Relaxed structures from a DFT study of the reaction Ga(CH3)3(g) → Ga(CH3)2* + CH3* (dissociative adsorption) at neighbouring atoms of two dimers in one row (bare Ge and bare Ge) on otherwise H-covered Si(001)-2×1

They can include metastable forms and reference structures, such as a clean host or a free molecule. Learned potentials proposed many of the starting structures, and made any amorphous part.

A slab (C3GaGe2H55Si110), relaxed in r2SCAN+rVV10 with the first 64 atoms held:
171
Lattice="15.3748 0 0 0 15.3748 0 0 0 27.5" pbc="T T F"
H 1.922 0.789 6
H 5.766 0.789 6
H 9.609 0.789 6
H 13.453 0.789 6
H 1.922 3.055 6
H 5.766 3.055 6
H 9.609 3.055 6
H 13.453 3.055 6
H 1.922 4.633 6
H 5.766 4.633 6
H 9.609 4.633 6
H 13.453 4.633 6
H 1.922 6.899 6
H 5.766 6.899 6
H 9.609 6.899 6
H 13.453 6.899 6
H 1.922 8.476 6
H 5.766 8.476 6
H 9.609 8.476 6
H 13.453 8.476 6
H 1.922 10.742 6
H 5.766 10.742 6
H 9.609 10.742 6
H 13.453 10.742 6
H 1.922 12.32 6
H 5.766 12.32 6
H 9.609 12.32 6
H 13.453 12.32 6
H 1.922 14.586 6
H 5.766 14.586 6
H 9.609 14.586 6
H 13.453 14.586 6
Si 1.922 1.922 6.968
Si 5.766 1.922 6.968
Si 9.609 1.922 6.968
Si 13.453 1.922 6.968
Si 1.922 5.766 6.968
Si 5.766 5.766 6.968
Si 9.609 5.766 6.968
Si 13.453 5.766 6.968
Si 1.922 9.609 6.968
Si 5.766 9.609 6.968
Si 9.609 9.609 6.968
Si 13.453 9.609 6.968
Si 1.922 13.453 6.968
Si 5.766 13.453 6.968
Si 9.609 13.453 6.968
Si 13.453 13.453 6.968
Si 0 1.922 8.327
Si 3.844 1.922 8.327
Si 7.687 1.922 8.327
Si 11.531 1.922 8.327
Si 0 5.766 8.327
Si 3.844 5.766 8.327
Si 7.687 5.766 8.327
Si 11.531 5.766 8.327
Si 0 9.609 8.327
Si 3.844 9.609 8.327
Si 7.687 9.609 8.327
Si 11.531 9.609 8.327
Si 0 13.453 8.327
Si 3.844 13.453 8.327
Si 7.687 13.453 8.327
Si 11.531 13.453 8.327
Si 3.878 0 9.684
Si 7.655 0 9.685
Si 11.561 0 9.683
Si 15.341 0.001 9.681
Si 3.876 3.843 9.683
Si 7.656 3.844 9.685
Si 11.563 3.843 9.684
Si 15.343 3.843 9.683
Si 3.88 7.687 9.685
Si 7.656 7.687 9.686
Si 11.563 7.686 9.683
Si 15.344 7.687 9.683
Si 3.877 11.532 9.684
Si 7.655 11.531 9.686
Si 11.561 11.532 9.685
Si 15.342 11.531 9.683
Si 1.921 0.003 10.954
Si 1.922 3.845 10.958
Si 9.61 3.844 10.961
Si 1.924 7.689 10.958
Si 9.61 7.686 10.961
Si 1.922 11.532 10.957
Si 9.607 11.529 10.963
Si 9.608 15.371 10.962
Si 13.452 0.004 11.12
Si 5.764 3.843 11.125
Si 13.453 3.842 11.123
Si 5.768 7.689 11.131
Si 13.454 7.685 11.12
Si 5.765 11.531 11.128
Si 13.452 11.533 11.122
Si 5.767 15.373 11.129
Si 1.921 1.923 12.273
Si 9.609 1.92 12.274
Si 1.923 5.767 12.274
Si 9.608 5.765 12.279
Si 1.924 9.61 12.275
Si 9.61 9.606 12.278
Si 9.602 13.449 12.283
Si 1.916 13.457 12.268
Si 5.764 1.922 12.527
Si 13.451 1.922 12.526
Si 5.766 5.763 12.528
Si 13.454 5.763 12.522
Si 5.769 9.613 12.534
Si 13.453 9.607 12.515
Si 5.767 13.451 12.534
Si 13.448 13.459 12.518
Si 0.107 1.923 13.766
Si 3.733 1.923 13.768
Si 7.795 1.921 13.766
Si 11.421 1.92 13.769
Si 7.794 5.75 13.769
Si 0.109 5.766 13.765
Si 3.735 5.767 13.769
Si 11.428 5.763 13.767
Si 0.104 9.608 13.759
Si 3.735 9.615 13.773
Si 7.802 9.625 13.765
Si 11.431 9.61 13.761
Si 0.1 13.459 13.758
Si 3.728 13.457 13.761
Si 7.795 13.456 13.782
Si 11.423 13.455 13.764
Si 0.713 0 14.984
Si 3.121 0.001 14.985
Si 8.402 0.005 14.986
Si 10.811 -0.001 14.987
Si 0.716 3.845 14.985
Si 3.123 3.845 14.987
Si 8.406 3.835 14.985
Si 10.814 3.843 14.987
Si 0.714 7.69 14.984
Si 3.122 7.69 14.986
Ge 8.399 7.688 15.041
Si 10.848 7.689 14.983
Si 0.697 11.534 14.972
Si 3.1 11.542 14.975
Si 10.837 11.532 14.979
Ge 8.385 11.535 15.102
H 7.87 0.005 16.384
H 11.344 -0.001 16.383
H 0.18 3.845 16.379
H 3.655 3.842 16.382
H 7.872 3.832 16.381
H 11.347 3.842 16.383
H 0.179 7.69 16.379
H 3.655 7.688 16.384
H 11.391 7.692 16.376
H 0.168 11.534 16.369
H 11.416 11.532 16.357
H 3.596 11.566 16.38
H 0.178 15.373 16.378
H 3.657 15.37 16.38
C 7.737 7.693 16.9
H 6.664 7.886 16.921
H 5.4 10.173 17.152
H 7.937 6.727 17.362
Ga 7.734 11.218 17.429
H 8.258 8.459 17.48
C 5.913 10.724 17.94
H 5.335 11.63 18.14
H 9.908 10.54 18.542
H 9.731 12.283 18.623
C 9.189 11.341 18.734
H 5.927 10.122 18.851
H 8.83 11.248 19.759

A slab (C3GaGe2H55Si110), relaxed in r2SCAN+rVV10 with the first 64 atoms held:
171
Lattice="15.3748 0 0 0 15.3748 0 0 0 27.5" pbc="T T F"
H 1.922 0.789 6
H 5.766 0.789 6
H 9.609 0.789 6
H 13.453 0.789 6
H 1.922 3.055 6
H 5.766 3.055 6
H 9.609 3.055 6
H 13.453 3.055 6
H 1.922 4.633 6
H 5.766 4.633 6
H 9.609 4.633 6
H 13.453 4.633 6
H 1.922 6.899 6
H 5.766 6.899 6
H 9.609 6.899 6
H 13.453 6.899 6
H 1.922 8.476 6
H 5.766 8.476 6
H 9.609 8.476 6
H 13.453 8.476 6
H 1.922 10.742 6
H 5.766 10.742 6
H 9.609 10.742 6
H 13.453 10.742 6
H 1.922 12.32 6
H 5.766 12.32 6
H 9.609 12.32 6
H 13.453 12.32 6
H 1.922 14.586 6
H 5.766 14.586 6
H 9.609 14.586 6
H 13.453 14.586 6
Si 1.922 1.922 6.968
Si 5.766 1.922 6.968
Si 9.609 1.922 6.968
Si 13.453 1.922 6.968
Si 1.922 5.766 6.968
Si 5.766 5.766 6.968
Si 9.609 5.766 6.968
Si 13.453 5.766 6.968
Si 1.922 9.609 6.968
Si 5.766 9.609 6.968
Si 9.609 9.609 6.968
Si 13.453 9.609 6.968
Si 1.922 13.453 6.968
Si 5.766 13.453 6.968
Si 9.609 13.453 6.968
Si 13.453 13.453 6.968
Si 0 1.922 8.327
Si 3.844 1.922 8.327
Si 7.687 1.922 8.327
Si 11.531 1.922 8.327
Si 0 5.766 8.327
Si 3.844 5.766 8.327
Si 7.687 5.766 8.327
Si 11.531 5.766 8.327
Si 0 9.609 8.327
Si 3.844 9.609 8.327
Si 7.687 9.609 8.327
Si 11.531 9.609 8.327
Si 0 13.453 8.327
Si 3.844 13.453 8.327
Si 7.687 13.453 8.327
Si 11.531 13.453 8.327
Si 3.878 0 9.685
Si 7.654 0 9.685
Si 11.56 0 9.684
Si 15.341 0.001 9.681
Si 3.876 3.843 9.683
Si 7.655 3.844 9.685
Si 11.563 3.844 9.684
Si 15.342 3.844 9.684
Si 3.88 7.687 9.685
Si 7.656 7.687 9.686
Si 11.563 7.686 9.683
Si 15.344 7.687 9.683
Si 3.878 11.532 9.684
Si 7.655 11.531 9.686
Si 11.561 11.532 9.684
Si 15.342 11.531 9.683
Si 1.921 0.003 10.954
Si 1.922 3.845 10.958
Si 9.61 3.844 10.96
Si 1.924 7.688 10.957
Si 9.61 7.686 10.961
Si 1.922 11.532 10.957
Si 9.609 11.53 10.962
Si 9.606 15.37 10.962
Si 13.452 0.004 11.119
Si 5.764 3.842 11.124
Si 13.453 3.843 11.124
Si 5.768 7.69 11.131
Si 13.454 7.684 11.12
Si 5.765 11.532 11.128
Si 13.452 11.532 11.121
Si 5.767 15.372 11.13
Si 1.921 1.923 12.273
Si 9.608 1.92 12.274
Si 1.922 5.767 12.274
Si 9.608 5.765 12.279
Si 1.924 9.61 12.274
Si 9.613 9.608 12.275
Si 9.599 13.449 12.284
Si 1.917 13.457 12.269
Si 5.764 1.922 12.527
Si 13.451 1.922 12.526
Si 5.765 5.762 12.527
Si 13.453 5.764 12.525
Si 5.77 9.615 12.534
Si 13.453 9.605 12.515
Si 5.768 13.45 12.537
Si 13.448 13.46 12.516
Si 0.107 1.923 13.766
Si 3.733 1.923 13.767
Si 7.795 1.92 13.766
Si 11.42 1.92 13.768
Si 7.792 5.747 13.767
Si 0.108 5.766 13.766
Si 3.735 5.766 13.768
Si 11.426 5.764 13.77
Si 0.104 9.606 13.758
Si 3.736 9.615 13.772
Si 7.807 9.628 13.759
Si 11.433 9.608 13.761
Si 0.1 13.459 13.757
Si 3.728 13.457 13.763
Si 7.795 13.452 13.788
Si 11.424 13.456 13.759
Si 0.713 0 14.984
Si 3.121 0.001 14.985
Si 8.403 0.004 14.987
Si 0.715 3.844 14.986
Si 3.123 3.844 14.986
Si 8.405 3.834 14.986
Si 10.813 3.842 14.988
Si 0.715 7.69 14.985
Si 3.124 7.69 14.986
Ge 8.391 7.689 15.035
Si 10.842 7.689 14.986
Si 0.695 11.534 14.971
Si 3.097 11.54 14.975
Si 10.844 11.533 14.973
Si 10.812 15.373 14.986
Ge 8.394 11.533 15.108
H 11.431 11.539 16.348
H 3.655 -0.001 16.38
H 7.873 0.007 16.385
H 0.18 3.844 16.38
H 3.657 3.842 16.381
H 7.871 3.831 16.382
H 11.346 3.84 16.383
H 0.181 7.691 16.379
H 3.658 7.689 16.383
H 11.382 7.691 16.381
H 0.165 11.533 16.367
H 3.59 11.558 16.38
H 0.177 15.373 16.378
H 11.347 15.372 16.381
C 7.699 7.722 16.882
H 6.629 7.931 16.882
H 5.35 10.337 17.322
H 7.875 6.759 17.363
Ga 7.774 11.146 17.436
H 8.224 8.486 17.462
C 5.915 10.968 18.009
H 5.431 11.948 18.016
H 10.076 10.353 18.262
C 9.274 10.961 18.684
H 9.696 11.951 18.88
H 5.86 10.545 19.013
H 8.951 10.528 19.632

A slab (C3GaGe2H55Si110), relaxed in r2SCAN+rVV10 with the first 64 atoms held:
171
Lattice="15.3748 0 0 0 15.3748 0 0 0 27.5" pbc="T T F"
H 1.922 0.789 6
H 5.766 0.789 6
H 9.609 0.789 6
H 13.453 0.789 6
H 1.922 3.055 6
H 5.766 3.055 6
H 9.609 3.055 6
H 13.453 3.055 6
H 1.922 4.633 6
H 5.766 4.633 6
H 9.609 4.633 6
H 13.453 4.633 6
H 1.922 6.899 6
H 5.766 6.899 6
H 9.609 6.899 6
H 13.453 6.899 6
H 1.922 8.476 6
H 5.766 8.476 6
H 9.609 8.476 6
H 13.453 8.476 6
H 1.922 10.742 6
H 5.766 10.742 6
H 9.609 10.742 6
H 13.453 10.742 6
H 1.922 12.32 6
H 5.766 12.32 6
H 9.609 12.32 6
H 13.453 12.32 6
H 1.922 14.586 6
H 5.766 14.586 6
H 9.609 14.586 6
H 13.453 14.586 6
Si 1.922 1.922 6.968
Si 5.766 1.922 6.968
Si 9.609 1.922 6.968
Si 13.453 1.922 6.968
Si 1.922 5.766 6.968
Si 5.766 5.766 6.968
Si 9.609 5.766 6.968
Si 13.453 5.766 6.968
Si 1.922 9.609 6.968
Si 5.766 9.609 6.968
Si 9.609 9.609 6.968
Si 13.453 9.609 6.968
Si 1.922 13.453 6.968
Si 5.766 13.453 6.968
Si 9.609 13.453 6.968
Si 13.453 13.453 6.968
Si 0 1.922 8.327
Si 3.844 1.922 8.327
Si 7.687 1.922 8.327
Si 11.531 1.922 8.327
Si 0 5.766 8.327
Si 3.844 5.766 8.327
Si 7.687 5.766 8.327
Si 11.531 5.766 8.327
Si 0 9.609 8.327
Si 3.844 9.609 8.327
Si 7.687 9.609 8.327
Si 11.531 9.609 8.327
Si 0 13.453 8.327
Si 3.844 13.453 8.327
Si 7.687 13.453 8.327
Si 11.531 13.453 8.327
Si 3.878 0 9.685
Si 7.654 0 9.685
Si 11.56 0 9.684
Si 15.342 0.001 9.681
Si 3.876 3.843 9.683
Si 7.655 3.844 9.685
Si 11.563 3.843 9.684
Si 15.342 3.844 9.684
Si 3.88 7.688 9.685
Si 7.656 7.688 9.686
Si 11.563 7.686 9.683
Si 15.343 7.686 9.682
Si 3.877 11.532 9.684
Si 7.655 11.531 9.686
Si 11.561 11.532 9.684
Si 15.342 11.531 9.683
Si 1.921 0.002 10.955
Si 1.922 3.845 10.958
Si 9.61 3.844 10.96
Si 1.924 7.688 10.957
Si 9.61 7.686 10.961
Si 1.922 11.532 10.957
Si 9.609 11.53 10.963
Si 9.607 15.37 10.962
Si 13.452 0.004 11.119
Si 5.764 3.842 11.123
Si 13.453 3.843 11.124
Si 5.768 7.69 11.131
Si 13.454 7.684 11.12
Si 5.765 11.533 11.128
Si 13.452 11.532 11.122
Si 5.767 15.372 11.129
Si 1.921 1.922 12.274
Si 9.608 1.92 12.273
Si 1.922 5.767 12.274
Si 9.608 5.766 12.279
Si 1.923 9.609 12.273
Si 9.613 9.608 12.277
Si 9.599 13.45 12.283
Si 1.918 13.456 12.27
Si 5.764 1.922 12.527
Si 13.451 1.922 12.526
Si 5.765 5.763 12.526
Si 13.453 5.764 12.525
Si 5.77 9.615 12.533
Si 13.453 9.605 12.516
Si 5.768 13.45 12.536
Si 13.449 13.459 12.516
Si 0.107 1.923 13.766
Si 3.733 1.922 13.768
Si 7.795 1.92 13.766
Si 11.42 1.921 13.768
Si 7.792 5.748 13.765
Si 0.109 5.766 13.766
Si 3.735 5.766 13.767
Si 11.425 5.764 13.77
Si 0.104 9.606 13.758
Si 3.735 9.614 13.77
Si 7.806 9.628 13.762
Si 11.432 9.607 13.763
Si 0.1 13.459 13.757
Si 3.729 13.455 13.764
Si 7.795 13.452 13.787
Si 11.424 13.456 13.759
Si 0.713 0 14.984
Si 3.121 0 14.986
Si 8.402 0.005 14.986
Si 0.716 3.844 14.986
Si 3.125 3.845 14.986
Si 8.404 3.835 14.985
Si 10.812 3.842 14.987
Si 0.715 7.69 14.985
Si 3.124 7.69 14.985
Ge 8.388 7.688 15.037
Si 10.84 7.688 14.99
Si 0.696 11.533 14.971
Si 3.098 11.537 14.975
Si 10.844 11.533 14.974
Si 10.812 15.373 14.985
Ge 8.394 11.535 15.11
H 11.433 11.542 16.347
H 7.872 0.007 16.385
H 0.181 3.844 16.38
H 3.661 3.845 16.381
H 7.869 3.834 16.38
H 11.344 3.841 16.383
H 0.181 7.691 16.38
H 3.659 7.69 16.382
H 11.384 7.688 16.383
H 0.166 11.532 16.368
H 3.592 11.55 16.38
H 0.177 15.372 16.378
H 3.656 15.372 16.381
H 11.347 15.373 16.38
C 7.672 7.712 16.876
H 6.615 7.978 16.861
H 7.784 6.728 17.331
Ga 7.783 11.18 17.446
H 8.226 8.43 17.485
H 5.352 10.417 17.472
H 5.456 12.116 17.9
C 5.926 11.142 18.051
H 10.065 10.271 18.217
C 9.289 10.892 18.667
H 9.746 11.861 18.89
H 5.866 10.879 19.108
H 8.962 10.442 19.605

A slab (C3GaGe2H55Si110), relaxed in r2SCAN+rVV10 with the first 64 atoms held:
171
Lattice="15.3748 0 0 0 15.3748 0 0 0 27.5" pbc="T T F"
H 1.922 0.789 6
H 5.766 0.789 6
H 9.609 0.789 6
H 13.453 0.789 6
H 1.922 3.055 6
H 5.766 3.055 6
H 9.609 3.055 6
H 13.453 3.055 6
H 1.922 4.633 6
H 5.766 4.633 6
H 9.609 4.633 6
H 13.453 4.633 6
H 1.922 6.899 6
H 5.766 6.899 6
H 9.609 6.899 6
H 13.453 6.899 6
H 1.922 8.476 6
H 5.766 8.476 6
H 9.609 8.476 6
H 13.453 8.476 6
H 1.922 10.742 6
H 5.766 10.742 6
H 9.609 10.742 6
H 13.453 10.742 6
H 1.922 12.32 6
H 5.766 12.32 6
H 9.609 12.32 6
H 13.453 12.32 6
H 1.922 14.586 6
H 5.766 14.586 6
H 9.609 14.586 6
H 13.453 14.586 6
Si 1.922 1.922 6.968
Si 5.766 1.922 6.968
Si 9.609 1.922 6.968
Si 13.453 1.922 6.968
Si 1.922 5.766 6.968
Si 5.766 5.766 6.968
Si 9.609 5.766 6.968
Si 13.453 5.766 6.968
Si 1.922 9.609 6.968
Si 5.766 9.609 6.968
Si 9.609 9.609 6.968
Si 13.453 9.609 6.968
Si 1.922 13.453 6.968
Si 5.766 13.453 6.968
Si 9.609 13.453 6.968
Si 13.453 13.453 6.968
Si 0 1.922 8.327
Si 3.844 1.922 8.327
Si 7.687 1.922 8.327
Si 11.531 1.922 8.327
Si 0 5.766 8.327
Si 3.844 5.766 8.327
Si 7.687 5.766 8.327
Si 11.531 5.766 8.327
Si 0 9.609 8.327
Si 3.844 9.609 8.327
Si 7.687 9.609 8.327
Si 11.531 9.609 8.327
Si 0 13.453 8.327
Si 3.844 13.453 8.327
Si 7.687 13.453 8.327
Si 11.531 13.453 8.327
Si 3.876 0 9.683
Si 7.655 0 9.684
Si 11.563 0 9.684
Si 15.342 0 9.684
Si 3.878 3.844 9.685
Si 7.654 3.844 9.685
Si 11.56 3.843 9.684
Si 15.342 3.842 9.681
Si 3.877 7.687 9.684
Si 7.655 7.688 9.686
Si 11.562 7.686 9.684
Si 15.342 7.687 9.683
Si 3.88 11.531 9.685
Si 7.655 11.531 9.685
Si 11.563 11.532 9.683
Si 15.343 11.532 9.682
Si 1.922 -0.001 10.958
Si 9.61 0 10.959
Si 1.921 3.841 10.955
Si 9.606 3.848 10.962
Si 1.922 7.687 10.957
Si 9.608 7.688 10.963
Si 1.924 11.531 10.957
Si 9.609 11.532 10.96
Si 5.764 0.001 11.123
Si 13.453 0.001 11.124
Si 5.767 3.846 11.13
Si 13.452 3.84 11.119
Si 5.765 7.686 11.128
Si 13.452 7.687 11.122
Si 5.768 11.528 11.13
Si 13.454 11.535 11.12
Si 1.921 1.921 12.274
Si 9.608 1.924 12.274
Si 1.918 5.762 12.27
Si 9.599 5.769 12.284
Si 1.924 9.61 12.273
Si 9.613 9.611 12.278
Si 1.922 13.451 12.274
Si 9.609 13.453 12.277
Si 5.764 1.922 12.527
Si 13.451 1.922 12.526
Si 5.768 5.768 12.537
Si 13.449 5.759 12.516
Si 5.771 9.603 12.534
Si 13.453 9.614 12.516
Si 5.765 13.456 12.525
Si 13.453 13.455 12.525
Si 0.107 1.921 13.766
Si 3.734 1.922 13.768
Si 7.795 1.923 13.766
Si 11.42 1.923 13.768
Si 0.1 5.76 13.758
Si 3.729 5.763 13.764
Si 7.794 5.765 13.788
Si 11.424 5.763 13.759
Si 0.104 9.612 13.758
Si 3.735 9.605 13.77
Si 7.806 9.591 13.763
Si 11.432 9.612 13.763
Si 0.109 13.452 13.766
Si 3.735 13.452 13.767
Si 7.793 13.47 13.763
Si 11.425 13.454 13.769
Si 0.717 -0.001 14.986
Si 3.125 -0.001 14.986
Si 8.404 0.007 14.984
Si 10.812 0.001 14.987
Si 0.713 3.844 14.984
Si 3.121 3.844 14.986
Si 8.403 3.838 14.987
Si 10.812 3.846 14.986
Si 0.696 7.685 14.972
Si 3.098 7.681 14.975
Si 10.845 7.686 14.975
Si 0.715 11.529 14.985
Si 3.125 11.529 14.985
Ge 8.388 11.53 15.037
Si 10.841 11.532 14.989
Ge 8.394 7.683 15.111
H 11.434 7.678 16.347
H 0.182 -0.001 16.38
H 3.662 -0.001 16.38
H 7.868 0.006 16.379
H 11.345 0.002 16.383
H 0.177 3.845 16.378
H 3.657 3.847 16.381
H 7.872 3.834 16.386
H 11.348 3.847 16.38
H 0.166 7.685 16.368
H 3.593 7.669 16.38
H 0.182 11.527 16.38
H 3.66 11.531 16.382
H 11.387 11.534 16.381
H 6.612 11.229 16.855
C 7.668 11.5 16.876
H 7.773 12.481 17.337
Ga 7.787 8.033 17.447
H 5.354 8.787 17.492
H 8.223 10.78 17.482
H 5.463 7.081 17.89
C 5.931 8.052 18.057
H 10.037 9.013 18.216
C 9.292 8.351 18.661
H 9.793 7.399 18.858
H 5.873 8.297 19.118
H 8.956 8.768 19.611
